Relaxed structures: InSr on amorphous SiO2

The learned potential PET-MAD made the oxide and the electrode by melting and quenching. DFT then relaxed the atoms toward forces of 0.1 eV/Å.

A periodic stack of oxide and electrode (In15O68Si34Sr15), relaxed in r2SCAN:
132
Lattice="10.5 0 0 0 10.5 0 0 0 24.175" pbc="T T T"
O 3.763 2.449 0.021
O 3.587 8.256 0.027
Si 1.994 7.928 0.152
O 8.143 3.887 0.312
O 1.544 6.363 0.276
O 6.193 8.375 0.355
O 8.558 9.652 0.395
Si 4.792 9.21 0.534
Si 2.533 3.103 0.803
O 6.229 2.103 1.054
Si 7.572 8.634 1.171
O 1.477 8.835 1.4
Si 7.59 2.891 1.468
O 1.74 1.968 1.649
O 8.418 7.279 1.587
O 3.094 4.22 1.83
O 8.737 1.784 1.856
O 4.579 9.557 2.112
O 7.072 9.147 2.64
O 7.191 3.775 2.788
O 10.207 10.089 2.779
Si 1.214 9.404 2.897
Si 9.424 0.989 3.09
Si 1.664 1.75 3.244
Si 8.542 6.917 3.152
Si 5.583 9.229 3.346
Si 3.206 4.283 3.437
O 2.103 0.185 3.489
O 9.552 5.708 3.708
O 0.115 1.929 3.755
O 4.76 4.399 3.835
O 2.394 5.581 3.938
O 7.104 6.586 3.851
O 1.645 8.18 3.882
O 2.617 2.834 3.988
Si 6.218 3.755 4.087
O 4.907 8.034 4.176
O 9.267 7.985 4.214
O 8.327 0.871 4.272
O 5.793 10.384 4.449
O 6.049 2.267 4.626
Si 2.071 6.905 4.807
Si 6.868 0.929 5.053
Si 9.748 6.654 5.085
O 6.812 4.539 5.392
Si 7.044 6.154 5.431
O 0.714 6.641 5.725
O 3.215 7.147 5.917
Si 4.683 8.087 5.888
O 8.527 6.354 6.132
O 5.813 6.785 6.248
Sr 3.299 0.55 6.388
Sr 9.647 1.767 6.456
O 7.243 0.869 6.583
Sr 4.899 4.682 7.718
In 1.531 3.497 8.097
Sr 1.872 6.979 8.378
Sr 6.716 0.454 8.932
In 3.647 9.508 9.269
In 3.68 2.035 9.446
Sr 8.928 4.779 9.608
Sr 0.61 0.425 10.065
In 5.392 7.005 10.245
In 7.884 8.586 10.944
In 10.487 7.293 11.235
Sr 5.65 3.574 11.784
In 2.618 8.435 11.766
Sr 1.583 4.221 11.913
In 3.783 0.717 11.986
In 8.94 2.716 12.466
In 6.686 0.356 12.826
In 4.331 6.507 13.324
Sr 7.894 6.238 13.415
Sr 9.911 9.778 13.419
In 1.272 6.973 14.141
In 0.911 1.943 14.586
In 6.771 8.918 15.076
Sr 3.34 9.893 15.204
In 10.222 4.48 15.264
Sr 8.114 1.839 15.719
Sr 3 4.572 15.983
Sr 9.674 7.5 16.745
O 3.121 0.782 17.095
O 7.585 0.99 18.14
Si 4.429 9.086 18.06
O 2.843 3.083 18.285
O 4.496 5.089 18.276
O 9.646 9.602 18.284
Si 2.649 1.422 18.427
O 5.467 2.727 18.633
O 5.343 7.704 18.601
O 5.366 10.484 18.584
O 1.129 0.965 18.843
Si 6.153 1.306 18.976
Si 4.177 3.65 19.031
Si 8.334 10.332 19.035
Si 4.951 6.335 19.282
Si 0.143 10.374 19.417
O 3.407 9.173 19.47
O 7.356 9.25 19.719
O 3.476 1.223 19.874
O 9.333 0.597 20.094
O 6.162 5.669 20.216
O 3.653 6.467 20.287
O 6.839 1.529 20.471
O 0.68 9.265 20.459
O 3.838 3.906 20.596
Si 3.697 10.27 20.61
Si 6.558 9.144 21.159
O 5.206 10.061 21.254
Si 3.522 5.295 21.402
O 6.026 7.72 21.644
O 8.131 3.514 21.838
Si 6.149 6.13 21.797
O 2.583 10.291 21.843
Si 7.252 2.148 21.911
Si 1.123 9.592 21.993
O 2.054 5.347 22.066
O 7.814 9.404 22.145
O 4.767 5.527 22.451
O 5.829 2.349 22.667
O 7.438 5.785 22.714
O 10.364 10.363 22.71
O 8.149 1.26 22.941
O 1.305 8.29 22.913
Si 8.473 4.572 23.037
O 10.004 5.149 23.028
Si 8.778 10.285 23.073
Si 1.101 5.202 23.375
O 4.953 0.141 23.971
Si 5.196 1.743 24.02
O 1.452 3.759 24.003

A periodic stack of oxide and electrode (In15O68Si34Sr15), relaxed in r2SCAN:
132
Lattice="10.5 0 0 0 10.5 0 0 0 25.5086" pbc="T T T"
O 3.908 0.561 0.043
O 1.35 6.334 0.31
O 2.715 4.063 0.733
O 5.388 9.05 0.944
Si 6.772 8.265 1.22
O 10.041 8.069 1.346
Si 4.381 10.234 1.339
Si 0.552 6.838 1.644
O 7.849 9.337 1.788
O 3.039 9.556 1.952
O 1.75 1.847 2.086
O 10.099 0.132 2.22
Si 2.591 3.272 2.163
O 10.237 5.526 2.164
O 6.573 7.013 2.214
Si 9.357 9.179 2.337
O 5.175 0.705 2.362
O 4.05 7.244 2.729
Si 0.35 1.427 2.846
O 10.009 2.842 2.846
O 4.057 3.013 2.763
O 1.525 7.478 2.78
Si 2.898 8.308 2.987
O 1.734 4.201 3.183
Si 0.111 4.33 3.196
Si 4.904 1.835 3.492
Si 5.482 6.932 3.457
O 9.325 8.59 3.856
O 6.29 2.416 4.116
O 5.378 5.647 4.334
O 5.796 8.298 4.337
O 0.616 0.977 4.396
O 2.965 9.005 4.465
O 3.924 1.116 4.594
O 10.146 4.788 4.646
O 7.605 4.602 5.44
Si 3.524 10.236 5.363
Si 6.905 3.071 5.499
Si 9.085 8.453 5.463
Si 9.098 5.175 5.798
Si 0.622 0.358 5.881
O 9.157 6.835 5.92
O 7.658 9.067 5.94
O 8.189 2.186 6.019
Si 6.035 8.534 5.951
O 10.283 9.447 6.091
O 4.864 9.856 6.239
O 2.211 0.138 6.307
O 5.694 3.133 6.541
Sr 5.097 5.458 6.605
O 0.015 1.445 6.971
O 9.617 4.205 7.074
Si 9.201 2.513 7.292
Sr 4.565 1.806 8.119
Sr 5.819 8.317 9.094
Sr 0.155 10.379 9.319
In 7.747 2.215 9.584
Sr 0.106 4.79 9.561
In 2.294 7.675 9.682
In 3.697 5.064 9.796
In 6.755 5.067 10.125
In 8.86 7.403 10.521
In 3.489 10.074 10.991
In 7.854 9.988 11.123
In 1.914 1.877 12
Sr 5.538 2.235 12.023
In 9.495 1.696 12.204
In 2.162 4.903 12.567
Sr 5.12 7.144 12.608
Sr 0.79 8.225 12.688
Sr 8.559 5.166 13.12
In 7.184 9.938 13.954
Sr 3.508 10.205 14.628
In 7.997 2.271 14.739
In 10.176 0.194 14.955
In 2.939 6.592 15.255
Sr 0.829 3.475 15.522
In 7.062 7.486 15.709
Sr 5.487 4.275 16.066
Sr 0.202 7.928 16.778
Sr 7.482 0.077 17.304
O 0.247 3.424 18.133
Sr 4.921 7.814 18.284
Si 4.187 2.615 18.936
O 6.249 9.654 19.138
O 2.513 2.376 19.164
Si 0.948 2.358 19.303
O 8.51 4.473 19.309
O 0.347 0.825 19.363
Si 10.134 4.368 19.378
O 5.971 5.785 19.401
O 10.495 8.53 19.385
O 4.697 1.206 19.645
O 0.171 5.904 19.661
Si 7.505 5.538 20.028
O 8.335 6.925 20.13
O 4.521 3.655 20.251
Si 9.937 7.231 20.28
Si 0.279 9.965 20.251
Si 5.441 10.439 20.265
O 0.274 3.332 20.468
Si 5.288 4.934 20.752
O 4.267 9.356 20.776
O 1.647 9.736 21.076
O 9.42 9.989 21.162
O 6.834 4.831 21.357
O 6.37 0.417 21.524
O 4.322 5.816 21.669
O 10.158 7.653 21.845
Si 3.03 9.324 21.84
Si 9.246 8.923 22.418
O 2.912 7.829 22.463
O 0.069 1.873 22.726
O 7.801 8.261 22.706
Si 3.935 6.679 22.997
O 3.322 10.341 23.038
Si 6.447 0.73 23.11
O 7.939 1.312 23.492
O 5.168 1.662 23.534
O 5.324 7.373 23.476
Si 9.536 1.02 23.722
O 9.72 9.875 23.657
Si 6.618 8.283 23.847
O 6.207 9.846 23.92
Si 3.73 1.042 24.039
O 2.477 2.064 23.996
Si 0.919 2.507 24.023
O 3.211 5.72 24.098
O 1.016 4.118 24.276
O 10.329 1.7 25.024
Si 2.086 5.065 25.111
O 7.231 7.765 25.241

A periodic stack of oxide and electrode (In15O68Si34Sr15), relaxed in r2SCAN:
132
Lattice="10.5 0 0 0 10.5 0 0 0 25.2612" pbc="T T T"
Si 3.029 5.203 0.144
O 0.766 1.893 0.391
Si 1.643 9.359 0.401
O 1.464 5.347 0.585
Si 0.363 6.545 0.618
O 1.154 7.917 0.875
O 3.875 4.348 1.251
Si 3.99 2.716 1.365
O 6.38 8.195 1.397
O 1.729 10.33 1.681
Si 1.333 1.392 1.845
O 9.746 6.439 1.776
O 5.311 2.071 2.038
O 2.672 2.225 2.179
O 7.089 0.063 2.498
Si 6.904 8.939 2.739
O 0.198 1.526 2.995
Si 6.286 1.359 3.112
O 8.33 8.238 3.201
Si 9.451 7.017 3.266
O 7.227 2.534 3.737
O 5.631 8.801 3.772
O 0.425 7.285 3.959
O 8.796 5.802 4.117
O 5.505 0.745 4.407
O 10.438 3.662 4.435
O 3.152 10.343 4.405
Si 10.455 2.045 4.513
O 4.526 3.773 4.559
Si 4.708 9.827 4.651
O 2.528 5.585 4.926
Si 9.582 4.842 5.161
Si 1.305 6.632 5.223
O 9.032 1.626 5.257
Si 7.709 2.637 5.289
O 1.178 1.456 5.394
Si 4.046 5.159 5.426
O 5.046 6.349 5.543
Si 2.565 0.687 5.694
O 8.349 4.038 5.905
Si 4.739 2.928 5.957
O 0.141 5.741 5.989
O 1.935 7.877 6.019
O 4.541 9.162 6.132
O 3.725 1.697 6.221
O 6.352 2.542 6.24
O 4.18 4.194 6.855
O 2.271 10.169 6.928
Si 3.083 8.63 7.029
Sr 6.207 7.522 7.167
Sr 0.069 9.834 8.172
Sr 7.509 3.792 8.634
In 9.032 6.942 9.305
In 0.457 4.663 9.742
Sr 2.98 2.477 9.928
Sr 2.669 7.111 9.987
In 9.873 1.954 10.114
In 6.171 6.714 10.509
Sr 7.529 10.079 10.577
In 6.045 2.716 11.322
In 1.128 10.347 11.312
In 10.175 7.899 11.914
Sr 8.774 4.782 12.362
In 2.078 5.022 12.601
Sr 4.081 9.329 12.847
In 0.512 2.386 12.904
In 7.327 7.928 13.129
In 3.827 2.218 13.228
Sr 5.245 5.312 13.598
Sr 9.238 10.254 14.537
In 1.932 0.669 14.953
Sr 1.718 7.255 15.211
In 8.456 6.52 15.572
In 2.997 3.836 15.665
In 5.643 8.126 15.712
Sr 10.271 3.579 16.009
Sr 4.971 1.041 16.458
Sr 5.952 4.702 17.422
Si 9.66 0.852 17.961
O 6.28 2.406 18.21
Sr 7.765 8.665 18.168
O 10.224 2.461 18.378
O 0.221 10.271 18.79
O 8.308 0.771 19.047
O 0.537 7.521 19.012
O 0.929 4.752 19.191
O 5.817 0.051 19.306
Si 6.829 1.419 19.319
Si 0.182 3.34 19.646
Si 0.361 8.997 19.752
Si 1.001 6.221 19.91
O 2.495 6.618 20.449
O 9.37 8.849 20.422
O 4.215 8.673 20.464
O 1.125 2.436 20.623
O 9.429 3.829 20.6
Si 5.439 9.699 20.653
O 1.591 9.052 20.834
O 6.756 1.975 20.873
O 6.826 8.854 20.944
Si 2.866 8.056 21.137
O -0.001 6.137 21.2
Si 8.312 8.934 21.631
O 5.077 0.252 21.832
Si 9.868 4.784 21.853
Si 5.9 1.625 22.204
Si 1.125 2.536 22.243
O 8.486 10.295 22.46
O 0.568 4.015 22.637
O 8.524 7.697 22.601
O 4.996 2.881 22.662
O 3.139 7.832 22.717
O 2.579 2.206 22.808
O 8.658 5.147 22.86
O 0.175 1.475 22.981
O 6.706 1.278 23.561
Si 3.724 2.932 23.661
Si 8.67 6.543 23.7
Si 7.891 0.259 23.905
O 3.232 4.433 23.988
O 5.364 8.234 24.118
Si 3.779 7.977 24.2
Si 0.028 1.002 24.512
O 10.091 6.611 24.459
O 0.577 9.98 24.611
O 7.448 6.746 24.735
O 7.536 9.431 24.728
O 8.951 1.049 24.812
O 3.084 9.229 24.946
O 3.975 2.177 25.078
O 3.606 6.678 25.142
Si 6.66 8.13 25.075

A periodic stack of oxide and electrode (In15O68Si34Sr15), relaxed in r2SCAN:
132
Lattice="10.5 0 0 0 10.5 0 0 0 24.1745" pbc="T T T"
Si 1.615 2.368 0.198
O 3.49 8.819 0.283
Si 7.586 4.238 0.437
O 6.282 5.192 0.474
O 0.28 2.992 0.868
Si 4.765 5.548 0.917
O 8.93 4.947 0.986
O 2.89 2.34 1.165
O 8.136 8.674 1.259
O 7.379 2.954 1.393
O 0.911 5.431 1.615
Si 10.256 4.306 1.651
O 4.626 6.96 1.688
Si 3.56 8.174 1.805
O 4.277 4.422 1.954
O 2.108 7.618 2.244
Si 3.886 2.904 2.299
O 5.222 2.007 2.388
O 9.986 9.964 2.524
Si 9.005 8.667 2.636
Si 0.924 6.643 2.701
O 9.987 7.378 2.697
Si 6.706 2.508 2.789
O 3.959 9.279 2.901
O 9.998 3.966 3.224
O 1.16 1.368 3.341
O 7.568 1.296 3.442
Si 0.281 0.076 3.769
O 3.21 2.904 3.76
O 6.655 3.711 3.908
O 8.059 8.85 3.925
O 1.105 5.862 4.139
O 5.631 8.014 4.368
Si 4.531 9.192 4.436
Si 2.028 2.117 4.503
O 1.188 9.486 4.508
Si 0.228 4.545 4.561
O 5.07 0.167 4.828
O 7.915 6.494 4.843
O 9.735 0.615 4.893
Si 8.242 1.143 4.909
Si 7.152 7.934 4.987
O 1.12 3.307 5.206
Si 6.909 3.48 5.515
O 2.443 1.015 5.604
O 8.33 2.636 5.584
O 3.381 8.881 5.574
O 9.708 4.848 5.752
Si 2.018 9.865 5.922
O 7.317 0.384 5.985
O 5.732 2.472 6.013
Si 5.717 0.826 6.172
Si 8.491 5.907 6.29
O 7.151 4.741 6.5
O 7.043 8.262 6.52
Sr 10.227 2.767 7.457
O 5.24 0.337 7.588
Sr 2.944 7.347 7.902
In 0.744 9.833 8.209
Sr 7.538 9.66 8.282
In 10.021 6.899 8.434
Sr 6.774 5.156 9.071
Sr 3.957 1.057 9.444
In 7.869 2.223 10.267
In 3.578 4.883 10.295
Sr 10.488 4.675 10.842
In 8.279 7.599 11.045
Sr 0.024 10.371 11.364
In 6.806 10.385 11.649
In 5.521 3.135 11.809
Sr 5.072 7.641 12.152
In 2.526 3.027 12.373
In 7.508 5.119 12.543
In 2.275 6.08 12.937
In 10.217 7.447 13.303
Sr 8.091 2.032 13.949
In 10.048 4.594 14.092
In 1.718 9.242 14.063
Sr 4.331 0.71 14.201
In 0.994 1.882 14.435
Sr 4.789 4.62 14.722
Sr 7.582 6.81 15.474
In 3.97 7.894 15.699
Sr 1.439 5.779 16.267
O 6.555 4.909 16.548
Si 3.678 3.046 17.022
Sr 1.938 0.07 17.231
Si 6.387 4.259 17.98
O 2.336 2.472 18.066
O 7.541 3.125 18.273
O 4.877 3.725 18.321
O 10.206 3.184 18.437
O 1.63 5.003 18.602
Si 1.28 3.472 18.828
Sr 3.785 5.926 19.029
Si 8.831 2.673 19.113
O 6.553 5.521 19.14
O 8.995 1.048 19.242
O 8.704 7.174 19.199
O 0.129 9.406 19.251
Si 9.755 8.153 19.97
Si 7.477 6.469 20.067
Si 9.749 0.023 20.205
O 1.372 3.003 20.404
O 8.597 3.151 20.636
O 6.571 7.652 20.746
O 8.844 9.283 20.771
O 0.135 7.286 21.011
O 8.145 5.654 21.284
O 0.028 0.684 21.467
O 2.422 5.114 21.487
Si 1.343 3.89 21.728
Si 8.757 4.244 21.795
O 4.907 9.453 22.026
O 10.343 4.408 22.082
O 3.227 7.471 22.088
Si 6.249 8.466 22.117
Si 0.325 7.615 22.606
O 1.024 9.078 22.681
Si 2.689 6.093 22.752
Si 0.345 0.021 22.946
O 7.365 9.259 22.917
O 1.962 3.197 23.033
Si 4.151 8.408 23.047
O 7.913 3.781 23.088
O 5.521 7.49 23.225
O 1.24 6.511 23.337
O 9.409 7.681 23.37
O 1.341 0.876 23.842
O 3.71 5.51 23.837
O 9.491 10.304 23.789
Si 8.581 8.975 23.918

A periodic stack of oxide and electrode (In15O68Si34Sr15), relaxed in r2SCAN:
132
Lattice="10.5 0 0 0 10.5 0 0 0 24.5203" pbc="T T T"
Si 1.158 5.827 0.337
O 1.796 1.541 0.354
Si 0.856 2.87 0.565
O 7.685 9.678 0.643
O 5.068 7.929 0.792
O 1.289 9.496 0.928
O 1.357 4.344 0.988
Si 5.949 4.956 1.304
O 7.219 6.057 1.417
O 0.826 6.925 1.488
O 10.282 2.502 1.74
O 4.513 5.61 1.674
Si 1.458 8.319 2.046
Si 4.447 7.207 2.102
Si 7.746 9.941 2.216
O 2.998 7.895 2.387
O 6.446 0.399 2.457
O 9.248 0.009 2.553
O 6.591 4.096 2.573
O 9.28 4.712 2.739
Si 7.764 5.253 2.741
Si 9.914 3.264 3.109
O 7.619 8.627 3.166
O 5.354 7.282 3.438
O 0.658 8.871 3.373
Si 10.342 10.252 3.737
O 0.969 0.935 3.945
Si 5.911 0.61 3.978
O 8.879 2.509 4.081
O 0.717 3.545 4.066
O 7.694 6.183 4.055
Si 6.795 7.618 4.138
O 4.73 1.711 4.245
O 5.29 9.717 4.543
O 7.233 0.93 4.788
Si 1.071 2.215 4.991
O 9.466 10.371 5.13
Si 8.705 1.429 5.366
O 2.546 2.463 5.592
Si 4.006 1.744 5.714
O 6.836 7.816 5.717
Sr 9.712 5.509 5.843
O 10.342 2.058 6.064
O 3.6 0.236 6.205
Si 4.814 9.485 6.157
O 5.114 2.311 6.796
O 8.022 1.606 6.899
O 6.038 10.352 6.988
Sr 5.26 6.549 7.214
Sr 8.24 9.192 7.167
Si 6.383 1.391 7.573
In 2.121 5.459 7.817
Sr 2.176 9.598 7.9
Sr 9.677 2.312 8.624
In 10.473 7.292 8.614
In 8.144 5.301 8.898
Sr 4.559 3.382 9.745
In 3.27 7.11 10.048
In 6.967 0.696 10.165
In 4.112 10.033 10.643
In 1.796 1.565 10.658
Sr 0.761 5.034 11.198
Sr 6.538 7.532 11.254
Sr 10.285 9.369 11.326
In 7.795 3.585 11.453
In 3.201 8.019 12.805
In 2.814 3.094 12.964
In 5.335 4.603 13.039
In 2.383 0.243 13.245
Sr 5.722 1 13.245
Sr 10.166 1.868 14.092
In 7.979 9.231 14.382
Sr 8.299 5.497 14.591
In 5.394 7.249 14.617
Sr 2.427 5.652 15.039
In 0.188 8.662 15.094
Sr 3.233 9.399 16.068
O 7.747 5.26 16.945
Si 0.376 3.923 17.032
O 1.396 5.424 17.348
Sr 7.385 7.691 17.358
O 1.363 2.625 17.57
O 9.722 3.983 18.258
Si 8.255 4.694 18.342
O 2.43 0.197 18.599
O 2.433 7.869 18.644
Si 1.884 6.238 18.691
Si 1.516 1.635 18.835
O 0.041 0.88 19.035
O 9.468 8.402 18.983
O 7.201 3.777 19.213
O 8.441 6.09 19.237
O 3 5.233 19.328
Si 2.278 9.296 19.507
Si 9.979 9.914 19.552
O 0.595 6.334 19.653
Si 9.642 6.976 19.853
O 2.212 2.642 19.999
O 4.73 3.381 20.189
O 8.573 10.275 20.24
Si 3.208 3.95 20.324
O 0.829 9.34 20.268
Si 6.33 3.198 20.449
O 6.731 1.622 20.71
O 3.286 9.468 20.761
Si 7.991 0.811 21.322
O 9.422 7.021 21.439
O 9.214 1.817 21.723
O 6.667 3.948 21.835
O 3.001 4.71 21.795
O 2.381 7.434 22.02
Si 2.803 9.012 22.256
Si 3.144 6.107 22.634
O 7.701 10.444 22.659
O 4.692 6.543 22.907
O 1.708 10.014 22.938
Si 9.255 6.652 23.006
O 8.101 5.538 23.233
O 6.572 8.238 23.198
O 4.073 9.081 23.239
Si 9.472 2.055 23.303
Si 7.266 4.151 23.309
O 0.167 3.092 23.625
O 9.057 8.139 23.636
O 0.051 5.984 23.698
Si 5.098 7.918 23.696
Si 7.801 9.165 23.664
O 8.122 2.837 23.81
O 10.044 0.643 23.981
O 2.58 6.038 24.144
Si 1.095 0.146 24.316
O 6.032 4.268 24.376

A periodic stack of oxide and electrode (In15O68Si34Sr15), relaxed in r2SCAN:
132
Lattice="10.5 0 0 0 10.5 0 0 0 23.4142" pbc="T T T"
O 9.285 3.637 0.414
Si 4.007 6.736 0.429
Si 6.789 5.534 0.523
O 5.696 10.126 0.517
O 3.267 5.307 0.625
O 8.318 10.308 0.584
O 5.565 6.552 0.67
Si 4.455 0.628 0.893
O 1.302 3.539 0.937
Si 0.367 7.59 1.308
O 10.33 1.376 1.392
Si 10.357 2.985 1.437
O 3.155 10.32 1.434
Si 2.023 4.855 1.542
O 3.473 7.767 1.526
O 0.984 6.104 1.558
O 9.292 7.555 1.631
Si 9.027 0.481 1.914
O 7.572 5.578 1.93
O 4.793 1.716 2.038
Si 2.746 8.991 2.241
O 1.158 8.654 2.275
O 7.995 1.691 2.354
Si 8.295 6.813 2.697
O 10.04 3.615 2.909
O 2.518 4.331 3.01
O 9.386 10.105 3.156
O 7.224 7.781 3.417
Si 5.16 2.138 3.555
O 6.334 3.316 3.583
Si 7.465 2.107 3.803
O 9.25 6.223 3.841
O 3.19 9.149 3.805
O 3.886 6.583 3.973
O 6.235 1.079 4.27
O 3.793 2.423 4.375
Si 2.566 3.482 4.391
Si 10.128 3.265 4.476
O 1.21 6.308 4.54
O 1.155 2.682 4.676
Si 4.026 8.063 4.705
O 8.744 2.401 4.821
Si 10.194 6.099 5.129
Si 2.725 6.155 5.07
Si 7.049 8.166 5.061
O 5.435 8.672 5.074
Sr 10.42 9.414 5.102
O 10.008 4.5 5.542
O 2.868 4.606 5.551
O 3.082 7.508 5.979
O 9.97 7.186 6.239
Sr 8.459 3.13 7.649
Sr 8.412 7.876 7.916
Sr 3.718 0.455 8.253
In 10.292 0.368 8.447
In 7.026 0.364 9.218
In 1.64 9.229 10.21
In 1.813 2.122 10.336
Sr 1.363 5.578 10.276
In 8.217 5.45 10.363
Sr 4.959 8.159 10.753
Sr 5.107 3.348 11.054
Sr 9.191 2.267 11.338
Sr 8.867 8.65 11.707
In 6.448 0.599 12.533
In 6.739 5.938 12.811
In 9.896 5.456 12.923
In 1.388 7.779 12.933
Sr 2.948 0.466 13.053
In 3.766 5.985 13.148
In 0.824 2.961 13.879
In 5.932 8.601 14.017
Sr 7.601 3.207 14.694
In 3.735 3.43 14.825
In 8.405 6.817 15.037
In 3.24 8.303 15.243
Sr 8.925 10.159 15.411
Sr 1.053 5.902 15.938
Sr 5.395 6.078 16.368
Sr 5.265 0.513 16.622
O 7.576 1.463 16.738
O 9.782 2.208 17.808
Si 7.356 8.845 17.886
Si 8.176 1.984 18.133
O 2.109 2.178 18.117
O 6.598 7.348 18.191
O 4.861 2.705 18.441
O 7.399 3.372 18.554
Si 0.588 2.297 18.742
O 1.496 6.201 18.684
O 6.178 9.927 18.85
Si 3.367 2.569 19.09
O 5.633 5.211 19.103
Si 5.974 3.62 19.272
O 8.326 8.982 19.311
O 0.496 3.786 19.441
O 8.041 1.115 19.518
O 3.048 4.054 19.645
Si 6.482 6.542 19.582
Si 1.658 4.868 19.71
O 0.511 1.092 19.799
O 3.38 7.738 19.806
Si 7.401 10.168 19.943
Si 1.886 7.184 20.001
O 7.867 5.968 20.172
O 3.517 1.487 20.262
O 0.992 8.39 20.55
O 5.772 7.47 20.711
O 5.768 3.207 20.834
O 1.792 5.863 20.993
Si 4.329 8.111 21.074
O 4.226 9.704 21.331
Si 0.466 0.919 21.398
O 8.132 3.343 21.523
Si 8.698 6.202 21.54
O 9.216 7.7 21.537
O 7.123 10.047 21.547
Si 3.445 0.599 21.597
O 9.899 5.103 21.706
Si 10.476 8.62 21.811
O 10.009 10.175 21.776
O 1.889 0.407 21.947
O 0.066 2.387 21.954
Si 6.681 3.092 22.18
Si 9.541 3.606 22.232
O 3.754 7.361 22.378
O 7.746 6.115 22.803
O 4.056 1.345 22.898
O 6.768 1.685 22.909
Si 7.021 0.108 23.082
O 0.637 8.141 23.213
O 6.252 4.12 23.353

A periodic stack of oxide and electrode (In15O68Si34Sr15), relaxed in r2SCAN:
132
Lattice="10.5 0 0 0 10.5 0 0 0 25.2888" pbc="T T T"
O 6.813 7.467 0.134
O 1.988 7.339 0.275
O 5.424 5.155 0.52
Si 3.255 8.284 0.63
O 9.201 3.617 0.9
Si 5.111 3.63 0.964
Si 0.123 4.393 1.075
Si 5.854 6.601 1.114
O 6.545 2.923 1.197
O 1.425 3.436 1.25
O 4.479 7.435 1.272
O 7.87 9.611 1.276
O 2.854 9.376 1.723
Si 8.025 3.005 1.848
O 8.48 1.521 2.226
O 4.013 3.551 2.169
O 2.497 1.332 2.378
Si 2.498 2.94 2.369
O 10.453 5.287 2.413
O 6.706 6.31 2.478
Si 8.373 10.453 2.558
O 9.84 9.915 2.918
Si 2.775 10.36 2.981
O 7.841 3.946 3.157
O 0.283 7.558 3.581
Si 7.319 5.385 3.666
O 1.963 3.466 3.782
Si 10.286 6.053 3.801
O 7.419 10.262 3.843
O 4.136 10.413 3.864
Si 0.194 9.114 4.021
O 1.653 9.796 3.998
O 8.694 6.067 4.305
O 4.704 7.391 4.619
O 6.117 5.141 4.747
O 0.69 5.389 4.992
Si 1.936 4.32 5.139
O 3.402 5.045 5.258
Si 4.761 5.892 5.269
Si 7.115 10.279 5.43
Si 4.254 0.222 5.455
O 10.027 9.101 5.497
O 5.79 0.706 5.713
O 6.685 8.727 5.806
O 3.103 1.227 5.897
Si 5.203 8.097 6.065
O 0.412 0.986 6.162
O 4.117 9.31 6.341
O 8.316 0.324 6.362
O 1.663 3.336 6.371
Si 1.757 1.732 6.732
O 5.058 6.572 6.788
Si 9.917 10.269 6.764
Sr 9.171 6.852 7.07
O 1.971 1.43 8.264
Sr 2.748 9.563 8.694
Sr 7.387 0.922 9.06
Sr 4.982 5.542 9.203
In 10.022 9.355 9.385
In 7.206 8.024 9.484
In 8.221 4.809 9.673
In 0.869 6.188 9.665
Sr 0.844 2.537 10.106
In 4.511 0.841 10.868
In 4.576 8.171 11.332
In 6.691 5.949 12.161
In 7.255 9.558 12.167
In 10.009 5.311 12.282
Sr 1.092 9.282 12.389
Sr 2.943 5.391 12.502
Sr 6.764 2.567 12.649
In 2.937 2.096 13.041
In 10.495 2.554 13.471
In 4.449 10.046 13.644
In 8.662 7.372 13.916
Sr 5.248 7.199 15.043
Sr 8.745 10.48 15.097
In 4.223 3.885 15.325
Sr 0.699 5.965 15.836
In 5.807 1.093 15.943
Sr 7.807 4.117 15.898
Sr 2.355 0.191 16.229
O 9.314 5.104 17.371
Si 9.877 8.984 17.527
O 10.366 7.37 17.99
O 2.662 0.944 18.444
Sr 6.962 9.23 18.462
Sr 4.627 2.484 18.604
Si 9.544 6.103 18.578
O 0.907 2.876 18.997
O 9.409 9.396 19.242
Si 1.717 1.545 19.536
O 8.199 6.544 19.466
O 0.007 5.36 19.69
O 9.048 3.168 20.003
Si 0.034 3.791 20.007
O 0.674 0.6 20.365
O 6.519 2.648 20.45
Si 9.832 10.215 20.544
O 2.778 2.249 20.637
O 6.208 7.555 20.714
O 8.518 0.681 20.845
Si 8.098 2.214 20.862
Si 7.498 6.541 20.922
O 3.431 7.471 21.077
O 3.105 4.782 21.284
O 6.847 5.139 21.414
O 0.704 3.631 21.498
Si 2.293 3.414 21.666
Si 4.933 7.739 21.718
Si 6.53 3.621 21.833
O 9.966 9.285 21.869
Si 3.227 6.173 22.099
O 8.462 7.119 22.085
O 7.888 2.87 22.37
O 5.163 9.166 22.403
O 5.229 3.364 22.713
O 4.721 6.476 22.775
Si 9.307 8.244 22.912
O 2.692 2.955 23.157
O 2.056 6.186 23.186
O 4.323 0.885 23.356
Si 4.174 2.468 23.572
O 10.466 7.574 23.804
Si 4.784 9.91 23.792
O 8.336 9.012 23.956
Si 1.097 6.617 24.418
O 3.637 9.052 24.536
O 6.062 9.97 24.77
O 4.381 2.787 25.11
O 0.382 5.327 25.075
Si 7.297 9.007 25.19
